Relaxed structures from a DFT study of these cases:
- bis(ethylcyclopentadienyl)ruthenium adsorbed on a full inhibitor layer of aniline (bound by aniline → C6H6N* + ½ H2; 5.4 per nm²) on bare Cu(111)
- the reaction [C6H6N]* + Ru(EtCp)2 → EtCp* + [C6H6N]Ru(EtCp) (Ru(EtCp)2 = bis(ethylcyclopentadienyl)ruthenium) at a full inhibitor layer of aniline (bound by aniline → C6H6N* + ½ H2; 5.4 per nm²) on bare Cu(111)
- the reaction Ru(EtCp)2 → Ru(EtCp)* + EtCp* (Ru(EtCp)2 = bis(ethylcyclopentadienyl)ruthenium) at a full inhibitor layer of aniline (bound by aniline → C6H6N* + ½ H2; 5.4 per nm²) on bare Cu(111)
- bis(ethylcyclopentadienyl)ruthenium adsorbed on a full inhibitor layer of aniline (bound by aniline → C6H6N* + ½ H2; 5.4 per nm²), less one molecule per cell, on bare Cu(111)
- the reaction Ru(EtCp)2 → C14H17Ru* + H* (by C-H scission; Ru(EtCp)2 = bis(ethylcyclopentadienyl)ruthenium) at a full inhibitor layer of aniline (bound by aniline → C6H6N* + ½ H2; 5.4 per nm²), less one molecule per cell, on bare Cu(111)
- the reaction Ru(EtCp)2 → Ru(EtCp)* + EtCp* (Ru(EtCp)2 = bis(ethylcyclopentadienyl)ruthenium) at a full inhibitor layer of aniline (bound by aniline → C6H6N* + ½ H2; 5.4 per nm²), less one molecule per cell, on bare Cu(111)
- the reaction [C6H6N]* + Ru(EtCp)2 → EtCp* + [C6H6N]Ru(EtCp) (Ru(EtCp)2 = bis(ethylcyclopentadienyl)ruthenium) at a full inhibitor layer of aniline (bound by aniline → C6H6N* + ½ H2; 5.4 per nm²), less one molecule per cell, on bare Cu(111)

They can include metastable forms and reference structures, such as a clean host or a free molecule. Learned potentials proposed many of the starting structures, and made any amorphous part.

A slab (C62Cu108H66N8Ru), relaxed in r2SCAN+rVV10 with the first 54 atoms held:
245
Lattice="13.0813 0 0 -6.5407 11.3288 0 0 0 32.5" pbc="T T F"
Cu 2.907 0 6
Cu 7.267 0 6
Cu 11.628 0 6
Cu 0.727 1.259 6
Cu 5.087 1.259 6
Cu 9.448 1.259 6
Cu -1.454 2.518 6
Cu 2.907 2.518 6
Cu 7.267 2.518 6
Cu 0.727 3.776 6
Cu 5.087 3.776 6
Cu 9.448 3.776 6
Cu -1.454 5.035 6
Cu 2.907 5.035 6
Cu 7.267 5.035 6
Cu -3.634 6.294 6
Cu 0.727 6.294 6
Cu 5.087 6.294 6
Cu -1.454 7.553 6
Cu 2.907 7.553 6
Cu 7.267 7.553 6
Cu -3.634 8.811 6
Cu 0.727 8.811 6
Cu 5.087 8.811 6
Cu -5.814 10.07 6
Cu -1.453 10.07 6
Cu 2.907 10.07 6
Cu 1.454 0 8.056
Cu 5.814 0 8.056
Cu 10.174 0 8.056
Cu -0.727 1.259 8.056
Cu 3.634 1.259 8.056
Cu 7.994 1.259 8.056
Cu 1.454 2.518 8.056
Cu 5.814 2.518 8.056
Cu 10.174 2.518 8.056
Cu -0.727 3.776 8.056
Cu 3.634 3.776 8.056
Cu 7.994 3.776 8.056
Cu -2.907 5.035 8.056
Cu 1.454 5.035 8.056
Cu 5.814 5.035 8.056
Cu -0.727 6.294 8.056
Cu 3.634 6.294 8.056
Cu 7.994 6.294 8.056
Cu -2.907 7.553 8.056
Cu 1.454 7.553 8.056
Cu 5.814 7.553 8.056
Cu -5.087 8.811 8.056
Cu -0.727 8.811 8.056
Cu 3.634 8.811 8.056
Cu -2.907 10.07 8.056
Cu 1.454 10.07 8.056
Cu 5.814 10.07 8.056
Cu 8.682 0.003 10.064
Cu 6.528 1.211 10.09
Cu 2.173 1.283 10.14
Cu 10.898 1.257 10.098
Cu 4.347 2.502 10.087
Cu 8.715 2.522 10.085
Cu 6.489 3.75 10.095
Cu 10.894 3.746 10.09
Cu 2.183 3.78 10.111
Cu 0.016 5.045 10.077
Cu 4.327 5.006 10.135
Cu 8.744 4.997 10.131
Cu -2.226 6.278 10.095
Cu 2.193 6.319 10.123
Cu 6.561 6.273 10.088
Cu 0.025 7.546 10.132
Cu 4.369 7.541 10.079
Cu -2.192 8.791 10.07
Cu 2.172 8.8 10.079
Cu -0.039 10.045 10.131
Cu 4.387 10.04 10.064
Cu -4.352 10.056 10.113
Cu -6.518 11.32 10.096
Cu -2.228 11.306 10.126
Cu -0.022 2.475 10.159
Cu 8.72 7.543 10.153
Cu 6.54 8.746 10.166
Cu -1.433 5.038 12.023
Cu -1.443 7.499 12.04
Cu 2.919 10.159 11.977
Cu 11.633 0.009 12.062
Cu 5.085 1.216 12.064
Cu 9.417 1.225 12.083
Cu 7.255 2.446 12.064
Cu 0.716 3.761 12.071
Cu 7.256 4.926 12.053
Cu 5.122 6.25 12.053
Cu 3.028 7.666 12.132
Cu 7.263 10.015 12.074
Cu 2.827 0.077 12.198
Cu -1.452 2.532 12.237
Cu 2.96 2.612 12.174
Cu 5.114 3.741 12.246
Cu 9.43 3.663 12.235
Cu 2.848 5.165 12.184
Cu 9.436 6.212 12.244
Cu 0.703 6.301 12.238
Cu -3.617 8.786 12.17
Cu 0.791 8.8 12.178
Cu 5.155 8.821 12.23
Cu -1.552 10.03 12.151
Cu 0.677 11.308 12.233
Cu 0.693 1.241 12.28
Cu 7.277 7.434 12.295
N 3.959 3.321 13.833
N 1.885 5.995 13.823
N 3.899 8.613 13.774
N -2.623 9.367 13.829
N 0.55 10.06 13.764
N 1.827 0.751 13.878
N 10.764 3.306 13.855
H 7.277 4.232 13.94
N 8.369 6.745 13.891
H -2.338 4.31 14.046
H -1.515 6.867 13.997
H 3.416 9.491 13.979
H -0.356 9.633 13.963
H 3.505 4.195 14.094
H 2.324 6.885 14.053
H 7.149 9.656 14.089
H 5.176 0.903 14.221
H 2.285 1.611 14.175
H 0.716 3.586 14.245
H -3.057 10.228 14.159
H 5.139 6.262 14.308
H -4.304 7.607 14.251
H 11.598 0.779 14.373
H 8.352 0.971 14.542
C 7.598 4.632 14.91
C 1.52 0.045 15.05
C 4.325 2.716 15.047
C 8.144 5.917 15.004
C -1.687 7.373 14.954
C 4.292 8.118 15.026
C -2.255 8.652 14.985
C -5.628 10.115 15.037
C 1.083 10.338 15.041
C 4.938 1.462 15.13
C 10.9 2.686 15.106
C 0.964 4.149 15.149
C 1.549 5.413 15.052
C 4.902 6.872 15.184
C 8.219 0.237 15.335
C 11.372 1.377 15.257
H 7.004 2.835 15.898
H 0.417 8.471 15.862
C 7.424 3.824 16.022
H -0.922 5.71 16.056
C -1.352 6.7 16.119
C 0.868 9.429 16.085
H 3.6 9.867 16.064
C 4.049 3.387 16.249
H 3.566 4.353 16.211
H 10.251 4.431 16.173
C 1.83 6.103 16.243
H 2.28 7.085 16.193
H 6.772 8.432 16.157
C 4.04 8.884 16.174
C -2.47 9.224 16.247
C 7.223 9.413 16.207
C 1.865 0.583 16.301
H 2.349 1.549 16.345
C 10.636 3.424 16.27
C 8.491 6.362 16.29
H -2.921 10.205 16.306
C 5.265 0.915 16.363
H 0.245 2.611 16.434
C 0.688 3.593 16.387
C 5.201 6.394 16.449
H -4.166 7.35 16.408
H -0.802 11.275 16.406
C 11.612 0.853 16.518
C 8.522 0.568 16.647
H 5.668 5.427 16.551
H 5.462 11.178 16.605
H 8.926 1.547 16.857
C 7.775 4.285 17.287
C 8.307 5.563 17.409
C -1.56 7.289 17.361
C 4.33 8.396 17.437
C -2.12 8.558 17.411
C 1.185 9.761 17.391
C -5.521 9.963 17.44
C 4.996 1.596 17.545
C 4.384 2.842 17.476
C 10.878 2.897 17.529
C 1.548 5.543 17.478
C -4.938 11.223 17.476
C 0.977 4.279 17.562
C 4.9 7.137 17.584
C 11.382 1.608 17.664
C 1.734 11.006 17.684
H 7.647 3.644 18.152
H 0.992 9.04 18.179
H -1.297 6.755 18.267
H 4.107 9.012 18.302
H 7.366 9.408 18.348
H 1.877 0.351 18.422
H 4.157 3.402 18.377
H 10.674 3.509 18.401
H 8.602 5.948 18.378
H 1.782 6.106 18.375
H -2.297 9.045 18.364
H 5.267 1.155 18.497
H 0.75 3.828 18.52
H 11.595 1.19 18.642
H 5.121 6.731 18.563
H 1.966 11.285 18.705
H 6.184 4.75 19.783
H 6.554 7.952 19.815
H -4.046 8.997 20.036
C 7.413 7.467 20.253
C -4.354 8.016 20.364
C 6.263 5.194 20.784
C 7.421 6.141 20.793
H 5.343 5.768 20.935
H 6.345 10.144 20.929
C -3.521 7.031 20.976
C 8.758 5.878 21.239
H -2.47 7.137 21.197
H 4.887 11.08 21.294
H 7.217 3.438 21.633
H 9.104 4.963 21.695
C 5.776 10.622 21.729
H 5.465 3.459 21.808
C 6.358 4.085 21.823
H 12.932 0.094 22.143
Ru 7.946 7.582 22.346
H 4.702 8.868 22.379
H 6.471 4.506 22.825
C 5.393 9.606 22.799
H -4.83 10.333 23.275
C 6.552 8.877 23.404
C -5.197 9.369 23.59
H 4.842 10.116 23.599
H 5.633 6.928 24.008
C 6.506 7.563 23.975
C -4.431 8.366 24.261
C 7.797 7.248 24.5
H -3.393 8.445 24.544
H 8.075 6.333 24.999

A slab (C62Cu108H66N8Ru), relaxed in r2SCAN+rVV10 with the first 54 atoms held:
245
Lattice="13.0813 0 0 -6.5407 11.3288 0 0 0 32.5" pbc="T T F"
Cu 2.907 0 6
Cu 7.267 0 6
Cu 11.628 0 6
Cu 0.727 1.259 6
Cu 5.087 1.259 6
Cu 9.448 1.259 6
Cu -1.454 2.518 6
Cu 2.907 2.518 6
Cu 7.267 2.518 6
Cu 0.727 3.776 6
Cu 5.087 3.776 6
Cu 9.448 3.776 6
Cu -1.454 5.035 6
Cu 2.907 5.035 6
Cu 7.267 5.035 6
Cu -3.634 6.294 6
Cu 0.727 6.294 6
Cu 5.087 6.294 6
Cu -1.454 7.553 6
Cu 2.907 7.553 6
Cu 7.267 7.553 6
Cu -3.634 8.811 6
Cu 0.727 8.811 6
Cu 5.087 8.811 6
Cu -5.814 10.07 6
Cu -1.453 10.07 6
Cu 2.907 10.07 6
Cu 1.454 0 8.056
Cu 5.814 0 8.056
Cu 10.174 0 8.056
Cu -0.727 1.259 8.056
Cu 3.634 1.259 8.056
Cu 7.994 1.259 8.056
Cu 1.454 2.518 8.056
Cu 5.814 2.518 8.056
Cu 10.174 2.518 8.056
Cu -0.727 3.776 8.056
Cu 3.634 3.776 8.056
Cu 7.994 3.776 8.056
Cu -2.907 5.035 8.056
Cu 1.454 5.035 8.056
Cu 5.814 5.035 8.056
Cu -0.727 6.294 8.056
Cu 3.634 6.294 8.056
Cu 7.994 6.294 8.056
Cu -2.907 7.553 8.056
Cu 1.454 7.553 8.056
Cu 5.814 7.553 8.056
Cu -5.087 8.811 8.056
Cu -0.727 8.811 8.056
Cu 3.634 8.811 8.056
Cu -2.907 10.07 8.056
Cu 1.454 10.07 8.056
Cu 5.814 10.07 8.056
Cu 8.682 0.004 10.065
Cu 6.527 1.21 10.09
Cu 2.172 1.283 10.143
Cu 10.898 1.257 10.098
Cu 4.346 2.502 10.088
Cu 8.715 2.522 10.084
Cu 6.488 3.749 10.092
Cu 10.895 3.746 10.09
Cu 2.184 3.779 10.112
Cu 0.017 5.045 10.077
Cu 4.327 5.006 10.136
Cu 8.746 4.998 10.129
Cu -2.225 6.279 10.094
Cu 2.193 6.318 10.122
Cu 6.56 6.275 10.086
Cu 0.025 7.546 10.132
Cu 4.368 7.541 10.079
Cu -2.193 8.792 10.07
Cu 2.172 8.801 10.08
Cu -0.04 10.045 10.131
Cu 4.386 10.04 10.065
Cu -4.354 10.056 10.115
Cu -6.519 11.321 10.097
Cu -2.23 11.307 10.127
Cu -0.022 2.474 10.159
Cu 8.72 7.545 10.152
Cu 6.538 8.748 10.168
Cu 7.255 4.929 12.043
Cu -1.434 5.04 12.021
Cu -1.442 7.502 12.04
Cu 2.919 10.159 11.979
Cu 11.631 0.007 12.064
Cu 5.084 1.216 12.065
Cu 9.417 1.226 12.084
Cu 7.254 2.445 12.061
Cu 0.715 3.761 12.07
Cu 5.122 6.251 12.053
Cu 3.026 7.665 12.132
Cu 7.261 10.016 12.076
Cu 2.824 0.078 12.204
Cu -1.452 2.529 12.237
Cu 2.958 2.609 12.177
Cu 5.113 3.74 12.246
Cu 9.431 3.666 12.232
Cu 2.848 5.163 12.183
Cu 9.437 6.219 12.242
Cu 0.704 6.302 12.236
Cu -3.616 8.791 12.171
Cu 0.79 8.801 12.181
Cu 5.151 8.82 12.237
Cu -1.553 10.032 12.151
Cu 0.678 11.309 12.234
Cu 0.691 1.24 12.285
Cu 7.277 7.438 12.293
N 3.96 3.317 13.836
N 1.889 5.993 13.82
N 3.893 8.599 13.78
N -2.622 9.371 13.833
N 0.545 10.062 13.764
N 1.817 0.748 13.889
N 10.764 3.293 13.854
H 7.276 4.265 13.881
N 8.372 6.771 13.887
H -2.332 4.298 14.041
H -1.511 6.871 13.997
H 3.408 9.476 13.984
H -0.365 9.642 13.96
H 3.507 4.193 14.094
H 2.329 6.882 14.053
H 7.132 9.655 14.099
H 5.172 0.899 14.232
H 2.274 1.608 14.186
H 0.721 3.583 14.228
H -3.056 10.231 14.164
H 5.119 6.241 14.328
H -4.306 7.629 14.257
H 11.587 0.764 14.389
H 8.339 0.973 14.554
C 7.598 4.645 14.858
C 1.546 5.41 15.046
C 8.142 5.926 14.984
C -1.69 7.373 14.954
C 4.289 8.109 15.035
C -2.26 8.651 14.988
C -5.637 10.109 15.047
C 1.075 10.337 15.043
C 1.511 0.04 15.06
C 4.928 1.458 15.141
C 4.319 2.713 15.052
C 10.894 2.679 15.108
C 0.961 4.146 15.136
C 4.896 6.862 15.2
C 8.207 0.235 15.344
C 11.361 1.368 15.269
H 7.013 2.817 15.797
C 7.426 3.807 15.945
H 0.414 8.463 15.852
H -0.921 5.71 16.053
C -1.356 6.697 16.118
C 0.862 9.42 16.082
H 3.595 9.862 16.064
H 3.56 4.355 16.212
H 10.255 4.435 16.16
C 1.821 6.096 16.24
H 2.275 7.077 16.197
H 6.773 8.42 16.161
C 4.041 8.882 16.179
C 7.224 9.401 16.216
C 1.857 0.573 16.313
C 4.038 3.386 16.252
C 10.632 3.426 16.266
C 8.475 6.346 16.283
C -2.486 9.215 16.252
H -2.94 10.194 16.312
C 5.248 0.911 16.376
H 2.337 1.541 16.36
H 0.231 2.605 16.412
C 0.675 3.587 16.369
H -4.187 7.333 16.425
H -0.821 11.27 16.422
C 11.599 0.854 16.534
C 5.213 6.399 16.467
H 5.681 5.433 16.572
H 5.447 11.179 16.629
C 8.508 0.561 16.658
H 8.909 1.54 16.875
C 7.762 4.241 17.221
C 8.276 5.522 17.382
C -1.572 7.28 17.362
C 4.35 8.41 17.443
C -2.141 8.546 17.416
C 1.18 9.745 17.389
C 4.362 2.839 17.482
C 10.873 2.909 17.528
C 0.953 4.272 17.547
C 1.529 5.533 17.472
C -5.512 9.942 17.45
C -4.935 11.206 17.487
C 4.969 1.591 17.556
C 4.934 7.158 17.599
C 11.37 1.619 17.675
C 1.726 10.99 17.688
H 7.628 3.579 18.065
H 0.993 9.019 18.173
H -1.305 6.745 18.266
H 4.138 9.036 18.303
H 1.887 0.33 18.432
H 4.121 3.397 18.382
H 10.677 3.532 18.396
H 8.539 5.884 18.371
H 1.76 6.094 18.372
H -2.332 9.026 18.37
H 7.388 9.38 18.359
H 5.224 1.145 18.51
H 0.71 3.817 18.501
H 5.191 6.778 18.581
H 11.579 1.208 18.656
H 1.961 11.261 18.711
H 8.833 2.382 19.598
H 6.108 4.352 19.596
H 7.187 1.9 19.933
H 2.237 4.429 20.119
C 8.089 2.305 20.402
C 6.79 4.574 20.405
H 3.848 5.058 20.493
H 3.666 2.569 20.902
C 7.785 3.677 20.92
C 2.952 4.604 20.923
H 8.774 0.348 21.042
H 6.234 6.669 20.985
C 6.86 5.802 21.134
C 8.606 1.341 21.463
C 3.298 3.3 21.63
H 2.51 5.327 21.611
H 9.554 1.682 21.882
C 8.465 4.369 21.977
H 2.383 2.868 22.056
C 7.896 5.673 22.11
H 7.891 1.254 22.283
Ru 6.352 4.179 22.485
H 9.262 3.967 22.584
H 5.346 1.456 22.677
C 4.316 3.442 22.718
H 8.189 6.423 22.828
C 5.244 2.431 23.133
H 3.981 5.509 23.523
C 4.513 4.571 23.579
C 6.005 2.932 24.235
C 5.551 4.259 24.511
H 6.79 2.407 24.759
H 5.933 4.914 25.279

A slab (C62Cu108H66N8Ru), relaxed in r2SCAN+rVV10 with the first 54 atoms held:
245
Lattice="13.0813 0 0 -6.5407 11.3288 0 0 0 32.5" pbc="T T F"
Cu 2.907 0 6
Cu 7.267 0 6
Cu 11.628 0 6
Cu 0.727 1.259 6
Cu 5.087 1.259 6
Cu 9.448 1.259 6
Cu -1.454 2.518 6
Cu 2.907 2.518 6
Cu 7.267 2.518 6
Cu 0.727 3.776 6
Cu 5.087 3.776 6
Cu 9.448 3.776 6
Cu -1.454 5.035 6
Cu 2.907 5.035 6
Cu 7.267 5.035 6
Cu -3.634 6.294 6
Cu 0.727 6.294 6
Cu 5.087 6.294 6
Cu -1.454 7.553 6
Cu 2.907 7.553 6
Cu 7.267 7.553 6
Cu -3.634 8.811 6
Cu 0.727 8.811 6
Cu 5.087 8.811 6
Cu -5.814 10.07 6
Cu -1.453 10.07 6
Cu 2.907 10.07 6
Cu 1.454 0 8.056
Cu 5.814 0 8.056
Cu 10.174 0 8.056
Cu -0.727 1.259 8.056
Cu 3.634 1.259 8.056
Cu 7.994 1.259 8.056
Cu 1.454 2.518 8.056
Cu 5.814 2.518 8.056
Cu 10.174 2.518 8.056
Cu -0.727 3.776 8.056
Cu 3.634 3.776 8.056
Cu 7.994 3.776 8.056
Cu -2.907 5.035 8.056
Cu 1.454 5.035 8.056
Cu 5.814 5.035 8.056
Cu -0.727 6.294 8.056
Cu 3.634 6.294 8.056
Cu 7.994 6.294 8.056
Cu -2.907 7.553 8.056
Cu 1.454 7.553 8.056
Cu 5.814 7.553 8.056
Cu -5.087 8.811 8.056
Cu -0.727 8.811 8.056
Cu 3.634 8.811 8.056
Cu -2.907 10.07 8.056
Cu 1.454 10.07 8.056
Cu 5.814 10.07 8.056
Cu 8.69 0.051 10.11
Cu 6.532 1.213 10.089
Cu 10.88 1.245 10.085
Cu 2.18 1.275 10.147
Cu -0.01 2.467 10.135
Cu 4.347 2.5 10.085
Cu 8.727 2.538 10.107
Cu 6.497 3.743 10.088
Cu 10.885 3.748 10.086
Cu 2.189 3.78 10.109
Cu 0.011 5.044 10.081
Cu 4.324 5.002 10.135
Cu 8.736 4.995 10.109
Cu -2.234 6.261 10.101
Cu 2.185 6.32 10.123
Cu 6.553 6.274 10.079
Cu 0.021 7.55 10.133
Cu 4.362 7.537 10.076
Cu -2.19 8.783 10.068
Cu 2.167 8.811 10.078
Cu -4.347 10.047 10.116
Cu 4.38 10.037 10.062
Cu -0.033 10.052 10.134
Cu -6.513 11.317 10.093
Cu -2.226 11.3 10.127
Cu 8.722 7.533 10.154
Cu 6.536 8.742 10.161
Cu 7.239 2.451 12.043
Cu 7.234 4.933 12.018
Cu -1.441 5.003 12.04
Cu -1.455 7.472 12.042
Cu 2.916 10.181 11.974
Cu 5.117 11.3 12.039
Cu 5.081 1.2 12.06
Cu -1.41 2.506 12.123
Cu 0.714 3.748 12.056
Cu 5.112 6.251 12.052
Cu 3.017 7.674 12.123
Cu -1.558 10.01 12.146
Cu 7.271 9.99 12.07
Cu 2.83 0.054 12.21
Cu 9.449 1.297 12.206
Cu 2.958 2.601 12.17
Cu 2.841 5.17 12.184
Cu 9.431 6.154 12.221
Cu 0.695 6.296 12.236
Cu -3.62 8.755 12.176
Cu 0.778 8.807 12.183
Cu 5.152 8.803 12.235
Cu 0.707 1.217 12.291
Cu 5.112 3.734 12.256
Cu 7.285 7.418 12.272
Cu 0.692 11.318 12.258
N 10.269 2.549 13.526
H 9.832 3.468 13.459
N 3.943 3.284 13.847
N 1.876 6.036 13.834
N 3.872 8.617 13.784
N 0.526 10.075 13.8
N 1.813 0.703 13.916
H 7.359 4.099 13.944
N 8.411 6.603 13.935
N -2.634 9.279 13.862
H 3.387 9.498 13.966
H -0.38 9.631 13.961
H 3.493 4.161 14.107
H -1.501 6.79 14.084
H 2.294 6.935 14.065
H 7.087 9.631 14.091
H 5.118 0.844 14.226
H 2.28 1.556 14.217
H 0.799 3.598 14.182
H -3.074 10.144 14.173
H -4.247 7.464 14.276
H 5.023 6.24 14.356
H 11.254 0.268 14.56
H 8.318 0.95 14.678
C 10.748 2.343 14.803
C 7.544 4.541 14.931
C 1.562 5.428 15.046
C 8.11 5.83 15.03
C -1.703 7.304 15.028
C 4.242 8.135 15.042
C -2.289 8.578 15.027
C -5.68 10.068 15.045
C 4.881 1.4 15.137
C 4.283 2.665 15.055
C 1.026 4.139 15.105
C 1.031 10.308 15.09
C -5.049 11.318 15.075
C 4.815 6.873 15.222
C 11.21 1.103 15.258
H -2.343 4.443 15.314
C 8.169 0.192 15.443
C 10.803 3.434 15.717
H 0.368 8.41 15.832
H 6.673 2.849 15.921
C 7.176 3.798 16.053
H 6.698 8.376 16.132
C 0.81 9.359 16.101
H 3.57 9.902 16.06
H 3.539 4.301 16.228
H -0.863 5.711 16.175
C -1.355 6.673 16.215
H 2.229 7.085 16.25
C 4.003 8.917 16.183
C 7.164 9.349 16.204
C 1.846 0.491 16.341
H 0.43 2.508 16.318
C 4.008 3.328 16.263
C 0.812 3.516 16.317
C 1.822 6.083 16.263
C 8.4 6.288 16.342
C -2.54 9.162 16.28
H -3.011 10.134 16.314
C 5.195 0.844 16.369
H 2.361 1.439 16.405
H -0.885 11.198 16.409
C 5.087 6.407 16.497
H 8.894 7.243 16.464
C 11.553 0.906 16.592
H 5.49 5.415 16.611
C 8.466 0.45 16.773
Cu 9.116 3.448 16.799
H 5.34 11.251 16.904
H 8.911 1.406 17.048
C 11.139 3.222 17.078
C 7.408 4.302 17.362
C -1.582 7.283 17.444
C 1.11 9.632 17.423
C -5.572 9.865 17.449
C 11.469 1.931 17.523
C 4.324 2.768 17.489
C 1.083 4.164 17.519
C 1.582 5.46 17.478
C 8.074 5.55 17.463
C 4.285 8.446 17.453
C -2.188 8.534 17.462
C -4.969 11.115 17.505
C 4.926 1.517 17.556
C 4.822 7.177 17.623
H -1.765 4.081 17.718
C 1.663 10.859 17.778
H 6.987 3.807 18.23
H 0.913 8.876 18.175
H 4.079 9.08 18.309
H 7.309 9.293 18.348
H 4.089 3.322 18.393
H 8.313 5.939 18.446
H 1.81 5.996 18.395
H -1.273 6.796 18.362
H -2.386 9.041 18.401
H 1.864 0.218 18.458
H 5.178 1.061 18.506
H 0.921 3.654 18.462
H 11.72 1.76 18.563
H 5.026 6.787 18.614
H 1.898 11.094 18.81
H 9.104 3.387 19.321
H -3.948 7.473 19.724
H -2.012 5.28 19.789
H 6.747 6.194 20.032
H -0.928 3.931 20.061
C 9.24 3.281 20.389
H -3.717 9.858 20.362
C -1.617 4.619 20.569
H -5.38 9.342 20.665
C -3.923 7.732 20.787
H 7.489 2.023 21.002
C -4.34 9.195 20.965
C 10.324 3.837 21.141
H -0.095 6.062 21.11
C 7.089 6.163 21.057
H -2.886 7.606 21.112
C 8.388 2.554 21.276
C -0.843 5.434 21.596
C 8.267 6.809 21.554
Ru 8.432 4.65 21.876
H -4.252 9.498 22.01
H 5.53 4.918 22.077
C 6.44 5.496 22.139
H -1.517 6.076 22.166
H -0.322 4.786 22.303
C 10.13 3.446 22.506
C 8.94 2.658 22.589
C 8.335 6.531 22.958
H 10.771 3.707 23.334
C 7.211 5.725 23.319
H 8.529 2.222 23.487
H 9.106 6.881 23.629
H 6.988 5.35 24.306
